Relaxed structures: Li2TlCl3

Films of Li2TlCl3 with (010) faces were cut to different thicknesses. Each has the bulk's composition, and bare surfaces. Indices refer to the conventional cell of the ordered crystal (Immm). The in-plane lattice was held at the bulk's, and all atoms relaxed.

Li2TlCl3 (Immm), relaxed in PBEsol (our DFT code):
{"group": "Immm", "cell": {"a": 4.044, "b": 5.119, "c": 12.572}, "sites": [["Cl", "2c", 0, 0, 0.5], ["Cl", "4j", 0, 0.5, 0.2956], ["Li", "4i", 0, 0, 0.3093], ["Tl", "2a", 0, 0, 0]]}

Li2TlCl3 (Immm), relaxed in r2SCAN (our DFT code):
{"group": "Immm", "cell": {"a": 4.115, "b": 5.21, "c": 12.573}, "sites": [["Cl", "2c", 0, 0, 0.5], ["Cl", "4j", 0, 0.5, 0.2926], ["Li", "4i", 0, 0, 0.309], ["Tl", "2a", 0, 0, 0]]}

Li2TlCl3 (Immm), relaxed in r2SCAN+SOC (our DFT code):
{"group": "Immm", "cell": {"a": 4.107, "b": 5.205, "c": 12.58}, "sites": [["Cl", "2c", 0, 0, 0.5], ["Cl", "4j", 0, 0.5, 0.293], ["Li", "4i", 0, 0, 0.3091], ["Tl", "2a", 0, 0, 0]]}

Li2TlCl3 (Immm), relaxed in vdW-DF-C09 (SIESTA):
{"group": "Immm", "cell": {"a": 4.054, "b": 5.144, "c": 12.781}, "sites": [["Cl", "2c", 0, 0, 0.5], ["Cl", "4j", 0, 0.5, 0.2975], ["Li", "4i", 0, 0, 0.3098], ["Tl", "2a", 0, 0, 0]]}

The (010) surface of Li2TlCl3 (Immm), 5.1 Å film, relaxed in HSE06 (our DFT code):
12
Lattice="12.5996 0 0 0 4.1595 0 0 0 15.5593" pbc="T T F"
Cl 3.491 0 6.344
Cl 9.108 0 6.344
Tl 6.3 2.08 6.503
Cl 0 2.08 6.838
Li 2.37 2.08 6.827
Li 10.23 2.08 6.827
Li 3.93 0 8.732
Cl 6.3 0 8.721
Li 8.67 0 8.732
Tl 0 0 9.056
Cl 2.808 2.08 9.215
Cl 9.791 2.08 9.215

The (010) surface of Li2TlCl3 (Immm), 5.1 Å film, relaxed in PBEsol (our DFT code):
12
Lattice="12.5723 0 0 0 4.0444 0 0 0 15.5593" pbc="T T F"
Cl 3.578 0 6.359
Cl 8.994 0 6.359
Tl 6.286 2.022 6.577
Cl 0 2.022 6.768
Li 2.375 2.022 6.81
Li 10.197 2.022 6.81
Li 3.911 0 8.749
Li 8.661 0 8.749
Cl 6.286 0 8.791
Tl 0 0 8.983
Cl 2.708 2.022 9.201
Cl 9.864 2.022 9.201

The (010) surface of Li2TlCl3 (Immm), 5.1 Å film, relaxed in r2SCAN (our DFT code):
12
Lattice="12.5719 0 0 0 4.116 0 0 0 15.5593" pbc="T T F"
Cl 3.528 0 6.347
Cl 9.044 0 6.347
Tl 6.286 2.058 6.531
Cl 0 2.058 6.793
Li 2.37 2.058 6.809
Li 10.202 2.058 6.809
Li 3.916 0 8.751
Cl 6.286 0 8.766
Li 8.656 0 8.751
Tl 0 0 9.028
Cl 2.758 2.058 9.213
Cl 9.814 2.058 9.213

The (010) surface of Li2TlCl3 (Immm), 5.1 Å film, relaxed in r2SCAN+SOC (our DFT code):
12
Lattice="12.5807 0 0 0 4.1064 0 0 0 15.5593" pbc="T T F"
Cl 3.529 0 6.345
Cl 9.052 0 6.345
Tl 6.29 2.053 6.533
Cl 0 2.053 6.805
Li 2.374 2.053 6.812
Li 10.206 2.053 6.812
Li 3.916 0 8.747
Li 8.665 0 8.747
Cl 6.29 0 8.754
Tl 0 0 9.027
Cl 2.762 2.053 9.215
Cl 9.819 2.053 9.215

The (010) surface of Li2TlCl3 (Immm), 5.1 Å film, relaxed in vdW-DF-C09 (SIESTA):
12
Lattice="12.7817 0 0 0 4.0545 0 0 0 15.5593" pbc="T T F"
Cl 3.7 0 6.346
Cl 9.082 0 6.346
Tl 6.391 2.027 6.553
Cl 0 2.027 6.721
Li 2.41 2.027 6.747
Li 10.372 2.027 6.747
Li 3.981 0 8.812
Cl 6.391 0 8.838
Li 8.8 0 8.812
Tl 0 0 9.006
Cl 2.691 2.027 9.213
Cl 10.091 2.027 9.213

The (010) surface of Li2TlCl3 (Immm), 7.7 Å film, relaxed in HSE06 (our DFT code):
18
Lattice="12.5996 0 0 0 4.1595 0 0 0 18.1187" pbc="T T F"
Cl 3.679 0 6.359
Cl 8.92 0 6.359
Tl 6.3 2.08 6.54
Cl 0 2.08 6.575
Li 2.345 2.08 6.631
Li 10.254 2.08 6.631
Tl 0 0 9.059
Li 3.891 0 9.059
Cl 6.3 0 9.059
Li 8.709 0 9.059
Cl 2.769 2.08 9.059
Cl 9.83 2.08 9.059
Cl 0 2.08 11.544
Li 2.345 2.08 11.488
Li 10.254 2.08 11.488
Tl 6.3 2.08 11.578
Cl 3.679 0 11.759
Cl 8.92 0 11.759

The (010) surface of Li2TlCl3 (Immm), 7.7 Å film, relaxed in PBEsol (our DFT code):
18
Lattice="12.5723 0 0 0 4.0444 0 0 0 18.1187" pbc="T T F"
Cl 3.736 0 6.417
Cl 8.836 0 6.417
Cl 0 2.022 6.589
Tl 6.286 2.022 6.616
Li 2.342 2.022 6.651
Li 10.23 2.022 6.651
Tl 0 0 9.059
Li 3.873 0 9.059
Cl 6.286 0 9.059
Li 8.699 0 9.059
Cl 2.674 2.022 9.059
Cl 9.898 2.022 9.059
Cl 0 2.022 11.53
Li 2.342 2.022 11.467
Tl 6.286 2.022 11.503
Li 10.23 2.022 11.467
Cl 3.736 0 11.702
Cl 8.836 0 11.702

The (010) surface of Li2TlCl3 (Immm), 7.7 Å film, relaxed in r2SCAN (our DFT code):
18
Lattice="12.5719 0 0 0 4.116 0 0 0 18.1187" pbc="T T F"
Cl 3.696 0 6.37
Cl 8.875 0 6.37
Cl 0 2.058 6.566
Li 2.344 2.058 6.623
Tl 6.286 2.058 6.566
Li 10.228 2.058 6.623
Tl 0 0 9.059
Li 3.876 0 9.059
Cl 6.286 0 9.059
Li 8.696 0 9.059
Cl 2.724 2.058 9.059
Cl 9.848 2.058 9.059
Li 2.344 2.058 11.495
Li 10.228 2.058 11.495
Cl 0 2.058 11.552
Tl 6.286 2.058 11.553
Cl 3.696 0 11.748
Cl 8.875 0 11.748

The (010) surface of Li2TlCl3 (Immm), 7.7 Å film, relaxed in r2SCAN+SOC (our DFT code):
18
Lattice="12.5807 0 0 0 4.1064 0 0 0 18.1187" pbc="T T F"
Cl 3.705 0 6.372
Cl 8.876 0 6.372
Cl 0 2.053 6.569
Li 2.347 2.053 6.625
Tl 6.29 2.053 6.57
Li 10.234 2.053 6.625
Tl 0 0 9.059
Li 3.879 0 9.059
Cl 6.29 0 9.059
Li 8.702 0 9.059
Cl 2.722 2.053 9.059
Cl 9.859 2.053 9.059
Cl 0 2.053 11.55
Li 2.347 2.053 11.493
Tl 6.29 2.053 11.548
Li 10.234 2.053 11.493
Cl 3.705 0 11.747
Cl 8.876 0 11.747

The (010) surface of Li2TlCl3 (Immm), 7.7 Å film, relaxed in vdW-DF-C09 (SIESTA):
18
Lattice="12.7817 0 0 0 4.0545 0 0 0 18.1187" pbc="T T F"
Cl 3.836 0 6.404
Cl 8.946 0 6.404
Cl 0 2.027 6.544
Li 2.381 2.027 6.584
Tl 6.391 2.027 6.593
Li 10.401 2.027 6.584
Tl 0 0 9.059
Li 3.94 0 9.059
Cl 6.391 0 9.059
Li 8.842 0 9.059
Cl 2.679 2.027 9.059
Cl 10.103 2.027 9.059
Li 2.381 2.027 11.535
Tl 6.391 2.027 11.526
Li 10.401 2.027 11.535
Cl 0 2.027 11.574
Cl 3.836 0 11.715
Cl 8.946 0 11.715

The (010) surface of Li2TlCl3 (Immm), 10.2 Å film, relaxed in HSE06 (our DFT code):
24
Lattice="12.5996 0 0 0 4.1595 0 0 0 20.678" pbc="T T F"
Cl 3.605 0 6.309
Cl 8.995 0 6.309
Cl 0 2.08 6.523
Tl 6.3 2.08 6.518
Li 2.361 2.08 6.616
Li 10.239 2.08 6.616
Tl 0 0 8.857
Li 3.878 0 8.864
Cl 6.3 0 8.864
Li 8.722 0 8.864
Cl 2.683 2.08 9.032
Cl 9.917 2.08 9.032
Cl 3.617 0 11.646
Cl 8.983 0 11.646
Cl 0 2.08 11.814
Li 2.422 2.08 11.814
Tl 6.3 2.08 11.821
Li 10.178 2.08 11.814
Li 3.939 0 14.062
Li 8.661 0 14.062
Tl 0 0 14.16
Cl 6.3 0 14.155
Cl 2.695 2.08 14.369
Cl 9.905 2.08 14.369

The (010) surface of Li2TlCl3 (Immm), 10.2 Å film, relaxed in PBEsol (our DFT code):
24
Lattice="12.5723 0 0 0 4.0444 0 0 0 20.678" pbc="T T F"
Cl 3.666 0 6.415
Cl 8.907 0 6.415
Cl 0 2.022 6.558
Tl 6.286 2.022 6.641
Li 2.359 2.022 6.674
Li 10.214 2.022 6.674
Tl 0 0 8.886
Cl 6.286 0 8.946
Li 3.869 0 8.955
Li 8.703 0 8.955
Cl 2.583 2.022 9.088
Cl 9.989 2.022 9.088
Cl 3.703 0 11.59
Cl 8.87 0 11.59
Cl 0 2.022 11.732
Li 2.417 2.022 11.723
Li 10.155 2.022 11.723
Tl 6.286 2.022 11.792
Tl 0 0 14.037
Li 3.927 0 14.004
Li 8.645 0 14.004
Cl 6.286 0 14.12
Cl 2.62 2.022 14.263
Cl 9.952 2.022 14.263

The (010) surface of Li2TlCl3 (Immm), 10.2 Å film, relaxed in r2SCAN (our DFT code):
24
Lattice="12.5719 0 0 0 4.116 0 0 0 20.678" pbc="T T F"
Cl 3.631 0 6.344
Cl 8.941 0 6.344
Cl 0 2.058 6.524
Li 2.359 2.058 6.622
Tl 6.286 2.058 6.561
Li 10.213 2.058 6.622
Tl 0 0 8.877
Li 3.869 0 8.918
Cl 6.286 0 8.91
Li 8.702 0 8.918
Cl 2.636 2.058 9.053
Cl 9.936 2.058 9.053
Cl 3.65 0 11.625
Cl 8.922 0 11.625
Cl 0 2.058 11.768
Li 2.416 2.058 11.76
Tl 6.286 2.058 11.801
Li 10.155 2.058 11.76
Tl 0 0 14.117
Li 3.927 0 14.056
Li 8.645 0 14.056
Cl 6.286 0 14.155
Cl 2.655 2.058 14.334
Cl 9.917 2.058 14.334

The (010) surface of Li2TlCl3 (Immm), 10.2 Å film, relaxed in r2SCAN+SOC (our DFT code):
24
Lattice="12.5807 0 0 0 4.1064 0 0 0 20.678" pbc="T T F"
Cl 3.632 0 6.346
Cl 8.949 0 6.346
Cl 0 2.053 6.525
Li 2.363 2.053 6.624
Tl 6.29 2.053 6.567
Li 10.218 2.053 6.624
Tl 0 0 8.864
Li 3.872 0 8.918
Cl 6.29 0 8.9
Li 8.709 0 8.918
Cl 2.63 2.053 9.056
Cl 9.951 2.053 9.056
Cl 3.66 0 11.623
Cl 8.92 0 11.623
Cl 0 2.053 11.778
Li 2.419 2.053 11.761
Tl 6.29 2.053 11.814
Li 10.162 2.053 11.761
Tl 0 0 14.111
Li 3.927 0 14.054
Li 8.653 0 14.054
Cl 6.29 0 14.153
Cl 2.659 2.053 14.332
Cl 9.922 2.053 14.332

The (010) surface of Li2TlCl3 (Immm), 10.2 Å film, relaxed in vdW-DF-C09 (SIESTA):
24
Lattice="12.7817 0 0 0 4.0545 0 0 0 20.678" pbc="T T F"
Cl 3.78 0 6.396
Cl 9.002 0 6.396
Cl 0 2.027 6.529
Li 2.391 2.027 6.603
Tl 6.391 2.027 6.616
Li 10.391 2.027 6.603
Tl 0 0 8.938
Li 3.939 0 8.965
Cl 6.391 0 8.977
Li 8.842 0 8.965
Cl 2.599 2.027 9.084
Cl 10.183 2.027 9.084
Cl 3.792 0 11.594
Cl 8.99 0 11.594
Cl 0 2.027 11.701
Li 2.451 2.027 11.713
Tl 6.391 2.027 11.74
Li 10.33 2.027 11.713
Tl 0 0 14.062
Li 4 0 14.075
Cl 6.391 0 14.149
Li 8.782 0 14.075
Cl 2.611 2.027 14.282
Cl 10.171 2.027 14.282

The (010) surface of Li2TlCl3 (Immm), 12.8 Å film, relaxed in HSE06 (our DFT code):
30
Lattice="12.5996 0 0 0 4.1595 0 0 0 23.2374" pbc="T T F"
Cl 3.627 0 6.299
Cl 8.973 0 6.299
Cl 0 2.08 6.521
Tl 6.3 2.08 6.475
Li 2.346 2.08 6.595
Li 10.253 2.08 6.595
Tl 0 0 8.928
Li 3.884 0 8.879
Cl 6.3 0 8.871
Li 8.716 0 8.879
Cl 2.714 2.08 9.018
Cl 9.885 2.08 9.018
Cl 3.733 0 11.619
Cl 8.866 0 11.619
Cl 0 2.08 11.619
Li 2.413 2.08 11.619
Tl 6.3 2.08 11.619
Li 10.186 2.08 11.619
Cl 2.714 2.08 14.219
Cl 9.885 2.08 14.219
Tl 0 0 14.309
Li 3.884 0 14.358
Cl 6.3 0 14.366
Li 8.716 0 14.358
Li 2.346 2.08 16.642
Li 10.253 2.08 16.642
Cl 0 2.08 16.717
Tl 6.3 2.08 16.762
Cl 3.627 0 16.938
Cl 8.973 0 16.938

The (010) surface of Li2TlCl3 (Immm), 12.8 Å film, relaxed in PBEsol (our DFT code):
30
Lattice="12.5723 0 0 0 4.0444 0 0 0 23.2374" pbc="T T F"
Cl 3.69 0 6.417
Cl 8.882 0 6.417
Cl 0 2.022 6.593
Tl 6.286 2.022 6.619
Li 2.346 2.022 6.676
Li 10.226 2.022 6.676
Tl 0 0 8.988
Li 3.873 0 8.972
Cl 6.286 0 8.97
Li 8.699 0 8.972
Cl 2.629 2.022 9.088
Cl 9.943 2.022 9.088
Cl 3.783 0 11.619
Cl 8.79 0 11.619
Cl 0 2.022 11.619
Li 2.396 2.022 11.619
Tl 6.286 2.022 11.619
Li 10.176 2.022 11.619
Cl 2.629 2.022 14.149
Cl 9.943 2.022 14.149
Tl 0 0 14.25
Li 3.873 0 14.266
Cl 6.286 0 14.267
Li 8.699 0 14.266
Cl 0 2.022 16.645
Li 2.346 2.022 16.561
Tl 6.286 2.022 16.619
Li 10.226 2.022 16.561
Cl 3.69 0 16.821
Cl 8.882 0 16.821

The (010) surface of Li2TlCl3 (Immm), 12.8 Å film, relaxed in r2SCAN (our DFT code):
30
Lattice="12.5719 0 0 0 4.116 0 0 0 23.2374" pbc="T T F"
Cl 3.652 0 6.327
Cl 8.92 0 6.327
Cl 0 2.058 6.524
Tl 6.286 2.058 6.519
Li 2.347 2.058 6.603
Li 10.225 2.058 6.603
Tl 0 0 8.944
Li 3.874 0 8.918
Cl 6.286 0 8.915
Li 8.698 0 8.918
Cl 2.673 2.058 9.036
Cl 9.899 2.058 9.036
Cl 3.742 0 11.619
Cl 8.83 0 11.619
Cl 0 2.058 11.619
Li 2.402 2.058 11.619
Tl 6.286 2.058 11.619
Li 10.17 2.058 11.619
Cl 2.673 2.058 14.201
Cl 9.899 2.058 14.201
Tl 0 0 14.293
Li 3.874 0 14.32
Cl 6.286 0 14.323
Li 8.698 0 14.32
Li 2.347 2.058 16.634
Li 10.225 2.058 16.634
Cl 0 2.058 16.713
Tl 6.286 2.058 16.718
Cl 3.652 0 16.91
Cl 8.92 0 16.91

The (010) surface of Li2TlCl3 (Immm), 12.8 Å film, relaxed in r2SCAN+SOC (our DFT code):
30
Lattice="12.5807 0 0 0 4.1064 0 0 0 23.2374" pbc="T T F"
Cl 3.656 0 6.33
Cl 8.925 0 6.33
Cl 0 2.053 6.531
Tl 6.29 2.053 6.526
Li 2.35 2.053 6.606
Li 10.231 2.053 6.606
Tl 0 0 8.941
Li 3.876 0 8.918
Cl 6.29 0 8.911
Li 8.705 0 8.918
Cl 2.671 2.053 9.039
Cl 9.91 2.053 9.039
Cl 3.755 0 11.619
Cl 8.825 0 11.619
Cl 0 2.053 11.619
Li 2.402 2.053 11.619
Tl 6.29 2.053 11.619
Li 10.179 2.053 11.619
Cl 2.671 2.053 14.199
Cl 9.91 2.053 14.199
Tl 0 0 14.296
Li 3.876 0 14.32
Cl 6.29 0 14.327
Li 8.705 0 14.32
Li 2.35 2.053 16.631
Li 10.231 2.053 16.631
Cl 0 2.053 16.707
Tl 6.29 2.053 16.711
Cl 3.656 0 16.908
Cl 8.925 0 16.908

The (010) surface of Li2TlCl3 (Immm), 12.8 Å film, relaxed in vdW-DF-C09 (SIESTA):
30
Lattice="12.7817 0 0 0 4.0545 0 0 0 23.2374" pbc="T T F"
Cl 3.797 0 6.39
Cl 8.984 0 6.39
Cl 0 2.027 6.541
Li 2.382 2.027 6.593
Tl 6.391 2.027 6.59
Li 10.4 2.027 6.593
Tl 0 0 8.999
Li 3.943 0 8.973
Cl 6.391 0 8.983
Li 8.839 0 8.973
Cl 2.638 2.027 9.076
Cl 10.144 2.027 9.076
Cl 3.861 0 11.619
Cl 8.92 0 11.619
Cl 0 2.027 11.619
Li 2.434 2.027 11.619
Tl 6.391 2.027 11.619
Li 10.348 2.027 11.619
Tl 0 0 14.238
Cl 2.638 2.027 14.162
Cl 10.144 2.027 14.162
Li 3.943 0 14.264
Cl 6.391 0 14.254
Li 8.839 0 14.264
Li 2.382 2.027 16.644
Tl 6.391 2.027 16.647
Li 10.4 2.027 16.644
Cl 0 2.027 16.697
Cl 3.797 0 16.848
Cl 8.984 0 16.848
